Relaxed structures: V3Mo2

A uniaxial stress strained V3Mo2 along [11-20]. Positive strain is tensile. Indices refer to the conventional cell of the ordered crystal (R-3m). On the cubic axes of the simpler crystal in which V and Mo aren't told apart, [11-20] is of the type <110>. The atoms and the rest of the lattice relaxed, so that the only stress is the imposed one.

V3Mo2 (R-3m), relaxed in PBEsol (VASP):
{"group": "R-3m", "cell": {"a": 4.23, "c": 13.393}, "sites": [["Mo", "6c", 0, 0, 0.4016], ["V", "3a", 0, 0, 0], ["V", "6c", 0, 0, 0.2023]]}

V3Mo2 (R-3m), -3% uniaxial strain along [11-20], relaxed in r2SCAN (VASP):
{"group": "C2/m", "cell": {"a": 7.451, "b": 4.118, "c": 5.192, "beta": 117.96}, "sites": [["Mo", "4i", 0.098, 0.5, 0.7939], ["V", "2a", 0, 0, 0], ["V", "4i", 0.2029, 0, 0.6072]]}

V3Mo2 (R-3m), -3% uniaxial strain along [11-20], relaxed in PBEsol (VASP):
{"group": "C2/m", "cell": {"a": 7.412, "b": 4.103, "c": 5.125, "beta": 118.21}, "sites": [["Mo", "4i", 0.0983, 0.5, 0.7948], ["V", "2a", 0, 0, 0], ["V", "4i", 0.2026, 0, 0.6062]]}

V3Mo2 (R-3m), -1.5% uniaxial strain along [11-20], relaxed in r2SCAN (VASP):
{"group": "C2/m", "cell": {"a": 7.396, "b": 4.182, "c": 5.178, "beta": 118.13}, "sites": [["Mo", "4i", 0.098, 0.5, 0.7939], ["V", "2a", 0, 0, 0], ["V", "4i", 0.2027, 0, 0.6075]]}

V3Mo2 (R-3m), -1.5% uniaxial strain along [11-20], relaxed in PBEsol (VASP):
{"group": "C2/m", "cell": {"a": 7.362, "b": 4.167, "c": 5.11, "beta": 118.39}, "sites": [["Mo", "4i", 0.0983, 0.5, 0.795], ["V", "2a", 0, 0, 0], ["V", "4i", 0.2024, 0, 0.6066]]}

V3Mo2 (R-3m), +1.5% uniaxial strain along [11-20], relaxed in r2SCAN (VASP):
{"group": "C2/m", "cell": {"a": 7.327, "b": 4.309, "c": 5.134, "beta": 118.7}, "sites": [["Mo", "4i", 0.0981, 0.5, 0.7943], ["V", "2a", 0, 0, 0], ["V", "4i", 0.2026, 0, 0.6081]]}

V3Mo2 (R-3m), +1.5% uniaxial strain along [11-20], relaxed in PBEsol (VASP):
{"group": "C2/m", "cell": {"a": 7.305, "b": 4.294, "c": 5.062, "beta": 119.06}, "sites": [["Mo", "4i", 0.0985, 0.5, 0.7956], ["V", "2a", 0, 0, 0], ["V", "4i", 0.2021, 0, 0.6068]]}

V3Mo2 (R-3m), +3% uniaxial strain along [11-20], relaxed in r2SCAN (VASP):
{"group": "C2/m", "cell": {"a": 7.311, "b": 4.373, "c": 5.103, "beta": 119.17}, "sites": [["Mo", "4i", 0.0983, 0.5, 0.7948], ["V", "2a", 0, 0, 0], ["V", "4i", 0.2026, 0, 0.6081]]}

V3Mo2 (R-3m), +3% uniaxial strain along [11-20], relaxed in PBEsol (VASP):
{"group": "C2/m", "cell": {"a": 7.287, "b": 4.357, "c": 5.036, "beta": 119.5}, "sites": [["Mo", "4i", 0.0987, 0.5, 0.7961], ["V", "2a", 0, 0, 0], ["V", "4i", 0.202, 0, 0.6064]]}

V3Mo2 (R-3m), +3% uniaxial strain along [11-20], other dimensions held, relaxed in r2SCAN (VASP):
{"group": "C2/m", "cell": {"a": 7.354, "b": 4.373, "c": 5.159, "beta": 118.37}, "sites": [["Mo", "4i", 0.0982, 0.5, 0.7939], ["V", "2a", 0, 0, 0], ["V", "4i", 0.2028, 0, 0.6091]]}

V3Mo2 (R-3m), +3% uniaxial strain along [11-20], other dimensions held, relaxed in PBEsol (VASP):
{"group": "C2/m", "cell": {"a": 7.327, "b": 4.357, "c": 5.089, "beta": 118.68}, "sites": [["Mo", "4i", 0.0986, 0.5, 0.7952], ["V", "2a", 0, 0, 0], ["V", "4i", 0.2023, 0, 0.6078]]}
